Relaxed structures: amorphous SiO2/HfO2 with an oxide layer of 50% Pb and 50% Zr

Each slab has the added oxide between SiO2 below and HfO2 above. Learned potentials melted, quenched and relaxed it. DFT then relaxed only its middle, for up to 12 steps.

A slab (Hf24O108Pb4Si24Zr4), relaxed in r2SCAN:
164
Lattice="10.5 0 0 0 10.5 0 0 0 29" pbc="T T F"
O 3.771 7.743 5.079
O 9.585 5.311 5.182
O 9.465 2.635 5.305
O 9.933 0.17 5.357
O 1.26 6.575 5.356
O 5.697 9.625 5.359
O 1.648 9.165 5.457
O 7.476 1.032 5.72
O 9.752 8.157 5.736
Si 2.315 7.725 5.775
Si 10.224 6.617 5.92
O 6.062 6.858 5.85
Si 5.131 8.196 5.866
Si 9.016 1.282 6.073
O 4.958 1.707 6.056
Si 9.757 3.975 6.111
Si 0.182 9.459 6.073
Si 6.038 0.501 6.182
O 5.662 4.224 6.424
O 0.708 3.971 6.828
Si 4.71 3.021 6.994
O 3.136 3.356 7.022
Si 5.891 5.716 7.024
O 8.655 4.036 7.299
O 2.402 7.455 7.385
O 4.741 8.423 7.437
O 9.818 6.382 7.492
O 0.458 9.829 7.649
O 6.136 0.165 7.742
O 9.345 1.273 7.694
Si 1.774 3.389 7.893
O 4.539 5.926 7.916
O 7.151 5.95 8.013
Si 8.667 5.42 8.133
Si 3.788 7.325 8.192
O 1.317 1.88 8.324
Si 0.189 0.711 8.482
O 5.104 2.772 8.539
O 1.895 4.446 9.116
Si 6.009 10.342 9.342
O 4.446 9.928 9.637
O 8.958 5.133 9.664
O 3.573 7.493 9.754
Pb 9.108 8.487 9.906
O 7.115 9.348 9.88
O 0.132 0.309 10.033
Si 4.967 2.386 10.097
O 6.106 1.244 10.252
O 3.449 1.892 10.49
Si 3.693 8.872 10.602
Si 1.668 4.681 10.713
O 2.154 9.26 10.931
O 5.278 3.612 11.14
O 0.485 5.696 11.085
Si 9.351 5.452 11.221
O 1.254 3.202 11.257
O 3.081 5.095 11.423
Si 0.857 10.109 11.416
O 8.659 6.909 11.544
Si 2.391 2.147 11.715
Pb 8.602 2.155 11.77
O 4.662 8.573 11.838
O 10.09 9.303 11.974
O 1.544 0.878 12.195
Si 4.207 4.228 12.216
O 8.845 4.3 12.182
O 3.343 2.926 12.836
Si 5.19 8.873 13.336
O 4.918 5.008 13.417
Hf 8.529 7.638 13.489
O 6.807 9.108 13.465
O 7.822 1.551 13.652
O 4.355 10.086 13.943
O 10.119 6.594 13.979
O 7.154 6.328 14.087
O 4.798 7.541 14.203
Si 5.568 6.146 14.444
O 0.638 4.078 14.483
O 1.398 9.881 14.481
Zr 7.563 0.199 14.993
Si 0.264 5.538 15.046
O 8.895 8.916 14.973
Pb 2.644 3.619 15.315
Hf 3.115 10.152 15.498
Pb 7.765 4.088 15.612
O 1.637 6.101 15.74
O 5.913 0.928 15.83
O 9.328 0.741 15.929
Zr 0.143 9.496 15.89
O 2.33 1.41 15.981
O 5.443 5.661 15.96
O 9.575 5.449 16.198
O 2.132 8.755 16.571
Zr 2.218 6.873 17.522
O 10.492 7.985 17.517
O 3.908 10.492 17.521
O 7.494 2.506 17.624
O 7.446 5.149 17.618
O 7.497 10.41 17.63
O 0.514 0.047 17.706
O 4.194 7.795 17.652
Hf 5.722 1.141 17.814
O 4.03 2.512 17.775
O 0.44 2.581 17.779
O 7.426 7.627 17.796
Zr 9.192 1.181 17.973
Hf 5.68 6.42 17.976
Hf 9.172 6.419 18.042
Hf 2.209 1.369 18.053
O 3.576 5.362 18.114
O 0.773 5.589 18.399
Hf 7.434 3.818 19.223
Hf 3.957 9.136 19.177
Hf 7.438 9.085 19.216
Hf 4.099 3.827 19.262
Hf 0.321 3.883 19.283
Hf 0.449 9.135 19.252
O 5.678 10.257 19.351
O 5.755 5.025 19.452
O 9.096 5.006 19.498
O 2.158 7.817 19.535
O 9.212 10.267 19.467
O 2.245 10.403 19.494
O 5.766 2.486 19.657
O 9.163 2.508 19.689
O 2.212 2.84 19.653
O 5.691 7.747 19.714
O 9.238 7.746 19.726
O 0.448 3.681 21.358
O 3.954 3.68 21.351
O 7.452 3.681 21.354
O 0.453 8.932 21.368
O 3.955 8.933 21.368
O 7.456 8.935 21.369
O 0.452 1.154 21.555
O 3.953 1.153 21.554
O 7.453 1.154 21.562
O 0.454 6.406 21.555
O 3.954 6.406 21.551
O 7.453 6.409 21.556
Hf 2.203 2.27 21.838
Hf 5.702 2.269 21.839
Hf 9.202 2.272 21.843
Hf 2.204 7.523 21.849
Hf 5.703 7.524 21.848
Hf 9.204 7.524 21.85
Hf 0.452 4.935 22.942
Hf 3.953 4.933 22.936
Hf 7.451 4.933 22.94
Hf 0.453 10.188 22.95
Hf 3.952 10.187 22.951
Hf 7.453 10.186 22.954
O 2.204 3.642 23.307
O 5.701 3.639 23.308
O 9.199 3.641 23.315
O 2.203 8.894 23.322
O 5.704 8.891 23.323
O 9.206 8.893 23.325
O 2.203 0.837 23.372
O 5.699 0.835 23.375
O 9.204 0.837 23.376
O 2.204 6.082 23.369
O 5.7 6.08 23.369
O 9.202 6.082 23.369

A slab (Hf24O108Pb4Si24Zr4), relaxed in r2SCAN:
164
Lattice="10.5 0 0 0 10.5 0 0 0 30" pbc="T T F"
O 0.125 0.099 5.48
O 0.422 7.996 5.537
O 2.744 9.601 5.687
O 8.546 9.056 5.783
O 8.246 1.367 5.904
Si 1.164 9.407 5.945
O 8.871 6.288 6.047
O 7.656 3.997 6.088
Si 9.131 0.048 6.186
Si 9.46 7.758 6.267
O 4.395 0.877 6.636
O 6.388 6.367 6.624
O 4.925 8.612 6.701
Si 7.702 5.45 6.823
Si 7.792 2.586 6.894
Si 3.871 9.848 6.871
O 3.899 6.18 7.344
O 3.931 3.467 7.448
Si 5.206 7.167 7.384
O 6.352 2.299 7.547
O 1.158 9.436 7.557
Si 4.771 2.083 7.68
O 9.299 10.493 7.816
O 9.624 7.905 7.903
O 8.867 2.793 8.105
Si 3.706 4.853 8.28
O 7.91 5.144 8.428
Si 10.282 9.322 8.363
O 3.472 9.816 8.459
O 5.641 7.363 8.949
O 2.251 5.004 8.978
O 4.45 1.598 9.193
Si 8.786 3.986 9.216
O 10.204 4.726 9.456
Si 3.391 0.422 9.599
O 1.943 1.138 9.6
O 4.697 5.053 9.56
O 10.477 9.343 9.965
Si 1.156 4.797 10.142
Si 5.233 6.459 10.198
O 8.247 3.405 10.619
O 10.184 1.277 10.893
Si 1.23 1.809 10.879
O 1.39 3.378 10.865
O 4.287 7.514 11.019
O 3.546 10.091 10.973
O 6.451 6.036 11.167
Si 9.918 10.194 11.221
O 1.246 5.889 11.343
O 5.959 9.667 11.496
O 8.426 9.707 11.523
Si 4.514 8.986 11.64
O 2 1.287 12.21
Si 7.978 2.933 12.177
O 7.399 1.403 12.27
Si 7.165 10.311 12.369
Si 5.967 5.216 12.499
O 6.678 3.783 12.612
O 4.391 5.047 12.585
O 0.188 9.953 12.632
Si 1.222 5.892 12.981
O 9.217 3.207 13.175
O 4.217 8.806 13.248
Si 1.251 0.453 13.385
O 1.993 7.263 13.443
Pb 8.576 7.38 13.516
O 1.738 4.474 13.631
O 10.23 5.796 13.614
O 6.556 6.131 13.716
O 6.991 9.712 13.868
Pb 3.72 3.591 14.086
Si 2.853 8.445 14.108
O 2.087 9.865 14.231
O 0.783 1.591 14.4
Zr 10.495 3.747 14.681
Zr 5.658 9.256 15.424
O 4.809 0.357 15.636
O 7.875 7.182 15.617
O 3.482 8.173 15.555
O 6.974 3.802 15.656
O 4.353 5.289 15.652
Hf 6.29 5.634 15.675
O 9.608 2.356 16.07
O 9.73 4.913 16.199
O 1.724 5.882 16.302
O 1.777 3.155 16.404
Pb 0.819 1.028 16.639
O 5.523 7.396 16.664
Pb 5.026 2.244 16.903
Hf 3.412 6.67 17.001
Zr 8.331 3.444 17.062
O 6.979 9.582 17.108
Hf 7.457 7.59 17.522
Hf 0.284 5.967 17.675
O 6.985 5.51 17.794
O 7.175 2.039 17.915
Si 2.295 3.511 17.919
O 1.724 7.507 18.049
O 9.375 7.486 18.139
O 3.479 4.687 18.234
O 5.099 0.729 18.491
O 2.807 2.067 18.484
O 9.136 0.636 18.712
O 1.077 4.313 18.696
Hf 7.09 0.165 18.848
O 9.077 4.512 18.764
O 4.032 7.843 18.961
O 7.154 8.209 19.445
O 5.667 3.478 19.798
Hf 7.196 4.738 19.826
Hf 2.044 7.908 19.93
Zr 4.033 0.998 20.138
O 0.358 6.511 20.068
O 0.439 9.242 20.109
Hf 9.261 7.914 20.191
Hf 4.126 4.613 20.268
Hf 10.105 0.586 20.367
O 0.435 2.397 20.439
Hf 10.213 4.188 20.409
O 5.678 6.042 20.417
Hf 5.307 8.11 20.427
O 5.741 10.114 20.473
O 3.027 9.769 20.684
O 3.268 2.853 20.848
O 8.347 3.231 20.778
O 8.349 6.19 20.824
O 2.977 6.311 20.824
O 8.47 9.856 20.81
O 4.344 1.056 22.407
O 9.597 1.058 22.419
O 4.345 4.563 22.412
O 9.596 4.56 22.42
O 4.344 8.056 22.409
O 9.597 8.054 22.419
O 1.818 1.056 22.605
O 7.069 1.057 22.609
O 1.815 4.56 22.6
O 7.07 4.558 22.609
O 1.814 8.054 22.605
O 7.069 8.058 22.612
Hf 2.934 2.809 22.887
Hf 8.187 2.807 22.9
Hf 2.935 6.307 22.892
Hf 8.187 6.309 22.903
Hf 2.933 9.805 22.889
Hf 8.185 9.808 22.901
Hf 0.352 1.056 24
Hf 5.595 1.056 23.994
Hf 0.353 4.556 24.001
Hf 5.599 4.558 23.997
Hf 0.35 8.055 24.003
Hf 5.594 8.057 23.998
O 1.499 2.809 24.416
O 4.302 2.808 24.361
O 6.743 2.807 24.421
O 9.556 2.807 24.374
O 1.499 6.302 24.423
O 4.301 6.316 24.37
O 6.742 6.306 24.425
O 9.554 6.313 24.38
O 1.5 9.804 24.422
O 4.301 9.809 24.362
O 6.743 9.808 24.425
O 9.558 9.809 24.373

A slab (Hf24O108Pb4Si24Zr4), relaxed in r2SCAN:
164
Lattice="10.5 0 0 0 10.5 0 0 0 29" pbc="T T F"
O 7.008 1.477 5.056
O 7.602 4.289 5.089
O 7.91 9.407 5.142
O 3.692 1.853 5.257
O 8.846 6.849 5.315
O 3.615 4.779 5.357
O 2.352 7.379 5.432
O 5.194 10.15 5.46
O 0.074 8.82 5.665
Si 6.789 10.482 5.701
Si 7.038 2.917 5.826
O 2.514 9.981 5.758
Si 9.007 8.393 5.867
Si 3.836 0.393 6.011
Si 3.943 3.288 6.011
Si 7.943 5.652 5.962
Si 2.973 6.073 6.179
Si 1.629 8.667 6.153
O 6.534 6.389 6.274
O 5.534 3.272 6.367
O 1.665 5.462 6.931
O 8.116 2.613 6.992
O 2.869 3.189 7.241
O 4.109 6.675 7.186
O 8.678 5.124 7.326
O 6.96 10.434 7.322
O 0.127 3.354 7.545
O 8.649 8.45 7.466
O 3.984 0.674 7.616
Si 5.672 6.67 7.605
Si 1.584 4.051 7.709
Si 9.042 3.619 7.84
O 1.655 8.47 7.779
Si 7.398 9.168 8.242
O 6.181 8.06 8.301
O 5.913 5.393 8.573
Si 3.688 0.687 9.197
O 8.238 3.722 9.268
O 1.679 4.23 9.298
Si 1.415 9.004 9.281
O 10.491 9.746 9.51
O 3.375 2.205 9.597
O 2.53 10.124 9.55
Si 6.9 4.736 9.718
O 7.928 9.584 9.741
O 4.941 0.246 10.145
O 1.468 7.732 10.31
Si 2.535 3.364 10.35
O 7.765 5.883 10.508
Si 9.326 9.562 10.635
O 6.089 3.818 10.733
Pb 7.362 1.956 11.047
O 3.441 4.395 11.135
O 10.303 5.723 11.324
O 1.58 2.522 11.363
O 9.622 8.143 11.389
Si 0.464 7.211 11.484
Si 8.76 5.456 11.708
Si 4.754 0.195 11.787
O 9.391 0.15 11.828
O 3.208 0.551 12.196
O 8.521 3.895 12.299
O 5.222 9.229 12.284
O 5.127 6.55 12.394
O 5.742 1.27 12.454
Si 2.279 1.815 12.646
Zr 4.461 4.691 12.78
O 1.161 7.235 12.925
O 8.211 6.037 13.174
Si 4.965 7.912 13.235
O 3.087 2.889 13.558
O 1.068 1.414 13.666
O 6.213 4.192 13.726
Si 7.777 4.468 13.716
O 3.438 8.188 13.759
Hf 9.727 0.218 13.889
O 3.146 5.629 13.934
Si 2.347 7.022 14.041
O 8.329 9.361 14.214
O 8.342 1.49 14.494
O 5.931 7.998 14.535
Pb 6.325 0.068 14.6
O 8.489 4.229 15.114
Pb 8.004 7.453 15.174
O 0.42 9.746 15.169
Hf 1.726 2.651 15.303
O 1.199 4.511 15.325
O 1.709 7.228 15.516
O 10.488 2.059 16.177
Hf 8.323 2.545 16.25
O 3.286 2.004 16.305
O 6.387 2.763 16.618
Zr 1.158 8.955 16.758
Zr 1.166 5.611 16.931
O 5.65 0.044 17.018
Pb 5.151 5.293 17.322
O 0.07 7.365 17.412
Hf 4.824 1.903 17.535
O 8.67 0.872 17.725
O 2.951 5.898 17.671
O 2.989 8.78 17.668
O 1.202 3.711 17.875
O 0.915 0.141 18.013
O 8.946 3.551 17.959
Zr 0.028 2.011 18.297
O 8.184 7.337 18.355
Hf 4.87 9.348 18.358
O 4.069 3.469 18.577
O 5.11 7.306 18.605
O 3.929 0.634 18.933
O 6.472 5.146 19.265
O 6.648 1.983 19.383
O 1.148 5.879 19.397
Hf 2.845 7.188 19.414
Hf 10.005 7.303 19.402
Hf 7.873 0.329 19.486
Hf 2.407 4.007 19.5
Hf 7.772 3.686 19.579
O 1.232 8.532 19.617
O 6.511 9.287 19.554
Hf 2.174 10.447 19.623
O 1.627 1.998 19.741
Hf 6.891 7.126 19.7
O 9.221 1.948 20.077
O 8.989 5.589 20.142
O 3.723 8.973 20.149
O 9.149 9.073 20.114
O 3.683 5.515 20.187
O 7.834 0.24 21.718
O 2.585 0.257 21.718
O 7.835 3.741 21.712
O 2.585 3.751 21.712
O 7.834 7.244 21.716
O 2.584 7.259 21.715
O 5.114 0.248 21.911
O 10.364 0.25 21.914
O 5.114 3.748 21.908
O 10.364 3.748 21.914
O 5.114 7.251 21.91
O 10.362 7.253 21.915
Hf 3.999 1.999 22.197
Hf 9.25 1.998 22.199
Hf 4.002 5.5 22.193
Hf 9.252 5.497 22.199
Hf 3.997 9.001 22.2
Hf 9.248 9 22.202
Hf 6.583 0.243 23.302
Hf 1.335 0.253 23.305
Hf 6.587 3.743 23.298
Hf 1.339 3.751 23.3
Hf 6.585 7.244 23.301
Hf 1.337 7.254 23.302
O 0.189 2.003 23.73
O 2.632 2.006 23.674
O 5.438 1.996 23.725
O 7.879 1.992 23.67
O 0.194 5.503 23.725
O 2.635 5.503 23.666
O 5.441 5.497 23.722
O 7.884 5.488 23.671
O 0.187 9.005 23.731
O 2.63 9.005 23.675
O 5.437 8.996 23.728
O 7.879 8.989 23.676

A slab (Hf24O108Pb4Si24Zr4), relaxed in r2SCAN:
164
Lattice="10.5 0 0 0 10.5 0 0 0 30" pbc="T T F"
O 0.666 5.363 5.432
O 9.705 2.914 5.514
O 2.442 7.147 5.802
O 10.183 0.298 5.941
O 4.953 0.424 5.873
O 7.594 1.298 5.952
O 0.193 8.203 6.038
O 2.316 9.972 6.039
Si 10.303 4.247 6.247
Si 9.18 1.547 6.291
O 4.221 5.457 6.28
Si 0.956 6.766 6.255
O 5.508 2.968 6.408
O 6.653 5.391 6.545
O 4.506 8.368 6.5
Si 0.749 9.684 6.504
Si 6.073 1.426 6.555
Si 3.874 9.891 6.575
O 9.153 5.271 6.706
Si 3.725 6.947 6.738
Si 5.353 4.503 6.925
O 0.578 3.699 7.569
Si 7.882 5.614 7.551
O 9.308 1.839 7.889
O 0.909 6.389 7.854
O 6.154 0.969 8.12
O 0.769 9.697 8.137
O 3.804 10.355 8.139
O 7.91 7.113 8.201
O 3.369 6.848 8.334
O 5.13 4.514 8.546
Si 10.492 2.656 8.664
O 7.689 4.542 8.772
O 1.204 1.643 9.042
Si 2.011 6.292 9.04
Si 4.909 0.551 9.089
Si 0.991 0.085 9.466
Si 6.317 4.751 9.632
O 2.255 4.826 9.75
O 4.391 1.924 9.776
Si 7.746 7.18 9.822
O 9.874 3.342 9.981
O 6.413 6.28 10.186
O 1.516 7.236 10.261
O 5.277 10.077 10.33
O 10.164 0.053 10.41
O 2.212 10.093 10.421
O 9.06 6.465 10.456
O 7.652 8.629 10.526
O 6.147 3.698 10.82
Si 4.949 2.655 11.117
Si 2.417 4.384 11.322
Si 10.009 3.398 11.598
O 3.677 3.462 11.689
O 1.094 3.638 11.868
Si 1.608 7.037 11.87
Si 5.26 10.434 11.923
Si 10.021 0.404 11.996
Si 2.289 9.901 12.038
O 5.596 1.522 12.084
Si 9.203 6.24 12.06
O 9.586 1.955 12.216
O 9.136 4.616 12.242
O 2.589 5.774 12.165
Si 7.755 8.805 12.16
O 0.171 6.727 12.524
O 2.202 8.365 12.507
O 6.326 9.441 12.639
O 8.91 9.876 12.565
O 3.758 10.34 12.553
O 1.006 0.19 12.664
O 8.126 7.298 12.724
Pb 2.16 4.907 14.996
O 4.347 4.783 15.26
O 8.145 4.814 15.341
O 2.192 6.91 15.722
O 6.896 7.569 15.919
Pb 4.181 0.121 16.2
O 3.109 2.051 16.293
O 6.33 2.439 16.277
Pb 4.884 6.868 16.398
O 9.967 2.27 16.535
Zr 8.182 3.36 16.62
Zr 8.289 6.448 16.602
O 9.872 7.737 16.56
Hf 4.738 3.497 16.712
O 2.507 9.511 17.079
Hf 1.297 2.618 17.244
Zr 1.216 7.781 17.157
O 2.532 4.327 17.258
O 9.643 4.832 17.308
O 6.243 4.939 17.253
Pb 9.435 10.367 18.256
O 1.405 1.192 18.579
O 1.107 6.3 18.727
O 4.476 0.844 18.764
O 7.528 1.057 18.757
O 7.99 6.235 18.814
O 4.532 3.559 18.863
O 7.984 3.629 18.931
O 7.705 8.909 18.922
O 4.428 6.08 18.96
O 4.504 8.832 18.997
O 1.019 8.893 19.002
O 0.893 3.621 19.066
Zr 2.749 10.091 19.203
Hf 9.683 4.899 19.286
Hf 2.722 4.956 19.284
Hf 6.246 4.979 19.314
Hf 6.151 10.168 19.392
O 9.721 1.136 20.296
Hf 7.937 2.192 20.443
Hf 0.918 2.157 20.53
Hf 4.439 2.22 20.474
Hf 4.449 7.489 20.527
Hf 0.904 7.592 20.538
Hf 8.021 7.651 20.464
O 9.749 6.37 20.64
O 2.71 1.078 20.719
O 2.659 6.383 20.746
O 6.257 6.432 20.7
O 6.132 1.088 20.849
O 2.77 3.638 20.88
O 6.196 3.629 20.893
O 2.733 8.9 20.938
O 9.667 3.592 20.956
O 9.686 8.829 20.987
O 6.188 8.91 21.004
O 0.946 2.478 22.625
O 4.449 2.476 22.621
O 7.947 2.48 22.62
O 0.955 7.729 22.607
O 4.449 7.727 22.618
O 7.948 7.729 22.611
O 0.954 5.004 22.81
O 4.452 5.003 22.811
O 7.952 5.007 22.808
O 0.952 10.258 22.804
O 4.453 10.255 22.817
O 7.95 10.257 22.811
Hf 2.702 3.888 23.104
Hf 6.202 3.89 23.099
Hf 9.7 3.892 23.105
Hf 2.701 9.141 23.096
Hf 6.202 9.141 23.101
Hf 9.701 9.144 23.09
Hf 0.951 1.223 24.205
Hf 4.452 1.226 24.206
Hf 7.952 1.228 24.204
Hf 0.954 6.481 24.194
Hf 4.453 6.474 24.201
Hf 7.953 6.479 24.196
O 2.698 0.078 24.625
O 6.204 0.078 24.632
O 9.704 0.08 24.622
O 2.701 2.52 24.58
O 6.199 2.521 24.575
O 9.695 2.524 24.582
O 2.704 5.33 24.626
O 6.203 5.328 24.624
O 9.703 5.335 24.624
O 2.696 7.772 24.571
O 6.205 7.769 24.573
O 9.703 7.775 24.561

A slab (Hf24O108Pb4Si24Zr4), relaxed in r2SCAN:
164
Lattice="10.5 0 0 0 10.5 0 0 0 30" pbc="T T F"
O 9.567 7.525 5.407
O 6.724 8.22 5.385
O 1.742 6.793 5.863
O 4.538 7.1 5.906
Si 8.147 7.855 6.175
Si 5.357 8.448 6.324
Si 0.199 6.823 6.385
O 7.968 3.675 6.555
O 10.166 5.298 6.635
Si 3.17 6.574 6.635
O 4.016 9.436 6.666
O 6.979 1.038 6.848
O 5.403 3.307 6.835
O 3.407 5.007 6.886
O 7.877 6.436 7.019
O 8.493 9.266 6.957
Si 6.842 2.643 7.183
Si 8.683 5.002 7.241
O 6.141 8.973 7.681
Si 7.304 10.127 7.668
Si 4.506 4.257 7.802
O 0.11 7.643 7.787
O 3.148 7.397 8.039
Si 3.329 9.028 8.114
O 1.824 9.548 8.364
O 5.345 5.358 8.715
O 6.963 2.756 8.793
O 3.683 3.305 8.813
O 8.854 4.557 8.814
Si 0.592 8.653 8.951
O 7.638 0.006 9.195
O 9.391 1.949 9.441
O 4.172 9.455 9.43
O 10.077 9.801 9.434
Si 8.336 3.195 9.534
Si 9.026 0.388 9.894
Si 5.368 5.831 10.289
O 0.854 7.822 10.313
Si 3.508 3.478 10.452
O 6.954 5.981 10.633
O 4.682 7.279 10.705
O 2.151 4.282 10.845
Si 4.753 8.935 10.862
O 4.678 4.525 11.016
O 7.999 3.389 11.093
O 3.544 2.011 11.161
O 6.287 9.306 11.363
O 8.707 10.495 11.423
O 9.001 7.388 11.547
Si 0.131 7.56 11.742
O 3.776 9.805 11.838
O 10.432 3.808 11.97
Si 7.709 6.481 11.975
Si 3.204 0.796 12.246
Si 1.317 4.643 12.204
O 1.553 0.635 12.294
Si 8.893 3.85 12.344
O 0.847 6.221 12.302
Si 7.457 9.915 12.326
O 0.378 8.789 12.796
O 8.394 5.294 12.856
O 6.472 6.937 12.896
O 7.061 0.82 13.072
Si 0.635 10.321 13.355
O 8.578 2.941 13.625
O 2.033 4.226 13.56
O 8.042 9.002 13.561
O 9.75 0.604 13.743
O 3.773 1.226 13.679
Si 8.328 1.386 13.938
O 5.291 8.883 14.249
Pb 3.983 3.596 14.319
Si 5.779 7.384 14.292
O 4.608 6.391 14.825
O 1.439 10.133 14.753
O 7.785 1.352 15.444
Pb 5.074 0.187 15.461
O 6.939 7.022 15.478
Zr 8.512 8.413 15.466
O 9.793 6.944 15.575
Pb 1.764 7.815 15.555
Pb 8.893 4.882 15.838
O 0.002 1.647 16.339
O 3.147 2.026 16.43
Hf 1.725 0.679 16.571
O 3.693 4.644 16.558
O 3.134 9.464 16.638
Zr 5.285 5.862 16.727
O 7.349 9.509 16.748
O 10.04 9.48 16.655
O 6.794 4.536 16.757
Hf 8.888 0.742 16.934
Zr 3.355 3.321 18.073
O 5.183 7.505 18.09
O 8.628 2.313 18.32
O 5.303 2.367 18.304
O 1.635 7.667 18.29
O 1.494 2.27 18.368
O 8.64 7.682 18.434
O 1.601 4.777 18.514
O 8.83 4.868 18.47
O 1.6 10.25 18.473
O 5.123 4.882 18.642
Hf 3.395 8.945 18.638
O 5.155 10.084 18.583
Hf 6.858 3.658 18.718
Hf 6.899 8.905 18.745
O 8.681 10.231 18.737
Zr 10.403 8.794 18.807
Hf 10.456 3.61 18.914
Hf 5.139 1.075 19.983
O 3.411 2.163 20.007
Hf 1.742 6.194 19.968
Hf 8.645 6.275 19.988
Hf 1.676 1.048 20.082
Hf 5.073 6.26 20.089
O 3.437 7.459 20.064
Hf 8.599 1.105 20.175
O 10.438 7.324 20.211
O 6.835 7.395 20.158
O 6.898 2.203 20.257
O 10.37 2.176 20.331
O 6.987 4.87 20.421
O 3.336 10.143 20.425
O 10.423 4.847 20.509
O 6.908 10.142 20.48
O 10.48 10.092 20.494
O 3.384 4.991 20.554
O 1.656 0.786 22.163
O 5.167 0.788 22.16
O 8.661 0.793 22.16
O 1.664 6.036 22.155
O 5.159 6.038 22.158
O 8.66 6.041 22.155
O 5.16 3.509 22.348
O 1.661 3.507 22.351
O 8.661 3.514 22.355
O 1.659 8.759 22.352
O 5.16 8.76 22.357
O 8.659 8.764 22.351
Hf 3.411 4.625 22.638
Hf 6.91 4.627 22.638
Hf 10.412 4.625 22.638
Hf 3.409 9.873 22.643
Hf 6.91 9.879 22.645
Hf 10.409 9.879 22.644
Hf 1.66 2.04 23.746
Hf 5.161 2.041 23.742
Hf 8.66 2.041 23.747
Hf 1.659 7.286 23.741
Hf 5.159 7.288 23.744
Hf 8.659 7.291 23.74
O 3.412 0.744 24.113
O 6.914 0.746 24.12
O 10.407 0.745 24.121
O 3.41 5.992 24.113
O 6.909 5.995 24.112
O 10.412 5.995 24.109
O 3.411 3.186 24.168
O 6.908 3.189 24.167
O 10.411 3.188 24.17
O 3.407 8.435 24.172
O 6.91 8.437 24.17
O 10.408 8.436 24.168

A slab (Hf24O108Pb4Si24Zr4), relaxed in r2SCAN:
164
Lattice="10.5 0 0 0 10.5 0 0 0 30" pbc="T T F"
O 8.241 4.316 5.447
O 5.349 4.508 5.579
O 0.232 5.026 5.566
O 10.277 2.437 5.968
O 2.716 5.594 5.98
O 0.695 7.567 6.037
Si 9.689 3.949 6.152
O 0.072 10.287 6.215
Si 6.854 4.629 6.261
O 8.18 1.117 6.409
Si 1.188 6.043 6.384
O 2.595 9.152 6.395
Si 3.985 4.705 6.505
O 5.634 1.477 6.628
O 3.477 3.138 6.744
Si 0.996 9.025 6.703
Si 9.772 1.103 6.767
O 6.851 6.189 6.771
O 5.046 8.304 7.208
Si 7.044 1.832 7.323
Si 4.295 1.884 7.441
O 6.988 3.467 7.413
Si 3.743 9.258 7.545
Si 5.669 6.847 7.711
O 3.729 0.395 7.758
O 9.613 4.097 7.78
O 4.532 5.652 7.755
O 0.929 5.877 7.995
O 0.747 9.041 8.314
O 9.845 1.242 8.418
O 7.288 1.22 8.819
O 4.702 2.615 8.825
Si 10.188 5.199 8.818
O 3.22 8.6 8.938
O 8.946 6.193 9.102
O 6.398 7.083 9.136
O 8.348 9.125 9.09
Si 8.641 0.319 9.248
Si 7.971 7.499 9.577
Si 1.729 8.508 9.569
O 0.296 4.33 9.967
O 3.609 4.947 10.101
Si 4.016 3.345 10.164
O 1.672 7.009 10.236
O 2.502 2.701 10.491
O 1.598 9.635 10.725
O 9.032 0.544 10.79
Si 1.172 3.522 11.032
Si 2.669 5.928 11.055
O 7.949 7.574 11.188
Pb 5.342 9.588 11.243
O 5.153 3.112 11.288
O 0.038 2.609 11.717
Si 9.189 1.719 11.909
O 7.84 2.591 11.902
O 1.757 4.797 11.888
O 3.508 6.755 12.085
O 5.956 0.789 12.35
Si 6.235 2.362 12.305
Si 1.966 9.836 12.291
O 3.447 9.359 12.649
Si 7.391 7.25 12.702
O 1.683 0.852 12.92
O 5.974 8.066 12.866
O 7.28 5.68 13.031
O 0.706 9.219 13.194
O 9.505 0.971 13.343
O 6.039 3.08 13.736
Si 0.396 0.244 13.772
O 8.462 7.838 13.804
Zr 4.041 7.63 13.871
O 4.875 5.903 14.321
Pb 3.141 4.357 14.45
Hf 6.489 4.835 14.685
O 2.421 6.692 14.756
O 9.982 6.058 15.165
Si 8.71 7.048 15.199
O 0.526 0.278 15.374
O 4.312 8.79 15.54
O 7.413 6.322 15.799
O 4.848 3.969 15.876
O 7.474 3.514 16.137
Pb 9.613 2.839 16.203
Zr 1.137 6.362 16.183
O 9.093 8.115 16.424
O 5.254 0.645 16.459
O 1.988 4.529 16.576
Si 5.048 9.55 16.739
O 8.79 0.756 16.759
Hf 5.729 2.552 16.755
Hf 10.247 9.688 16.879
O 1.423 8.328 17.004
O 6.463 8.888 17.135
Pb 2.465 1.128 17.386
O 4.236 2.823 18.233
Hf 7.674 7.721 18.198
O 4.089 9.473 18.187
O 6.598 6.003 18.43
O 1.332 6.177 18.378
O 0.745 10.405 18.386
O 9.255 2.807 18.481
O 9.149 6.051 18.458
O 3.835 6.295 18.51
O 6.742 2.689 18.556
Hf 2.546 7.887 18.634
O 8.89 9.497 18.621
Hf 8.072 0.994 18.663
O 1.606 2.601 18.659
Zr 2.502 4.433 18.665
Hf 7.859 4.436 18.942
O 6.305 0.526 19.453
O 6.284 8.047 19.799
Hf 5.125 2.662 20.028
Hf 5.252 6.186 19.972
O 1.069 8.078 19.951
Hf 10.42 6.24 20.063
Zr 0.207 2.594 20.164
O 1.07 4.514 20.168
Hf 5.085 9.65 20.177
Hf 10.39 9.71 20.181
O 6.276 4.416 20.285
O 8.958 0.969 20.417
O 3.799 4.336 20.35
O 3.753 7.989 20.422
O 4.004 0.936 20.495
O 9.053 4.486 20.516
O 9.13 7.862 20.51
O 0.883 0.869 20.704
O 2.025 2.683 22.091
O 7.274 2.676 22.091
O 2.024 6.178 22.091
O 7.273 6.18 22.091
O 2.023 9.676 22.09
O 7.273 9.679 22.092
O 4.553 2.678 22.289
O 9.804 2.677 22.287
O 4.553 6.179 22.286
O 9.802 6.173 22.288
O 4.553 9.678 22.288
O 9.8 9.676 22.287
Hf 3.441 0.927 22.572
Hf 8.689 0.927 22.573
Hf 3.439 4.428 22.574
Hf 8.689 4.425 22.574
Hf 3.439 7.929 22.573
Hf 8.688 7.925 22.573
Hf 0.777 2.677 23.677
Hf 6.026 2.677 23.678
Hf 0.776 6.174 23.677
Hf 6.025 6.178 23.676
Hf 0.775 9.675 23.674
Hf 6.027 9.677 23.678
O 2.073 0.929 24.042
O 7.324 0.93 24.049
O 2.073 4.43 24.049
O 7.32 4.428 24.046
O 2.074 7.927 24.048
O 7.324 7.928 24.049
O 4.881 0.927 24.103
O 10.132 0.927 24.1
O 4.879 4.429 24.101
O 10.13 4.425 24.104
O 4.882 7.93 24.1
O 10.132 7.925 24.098
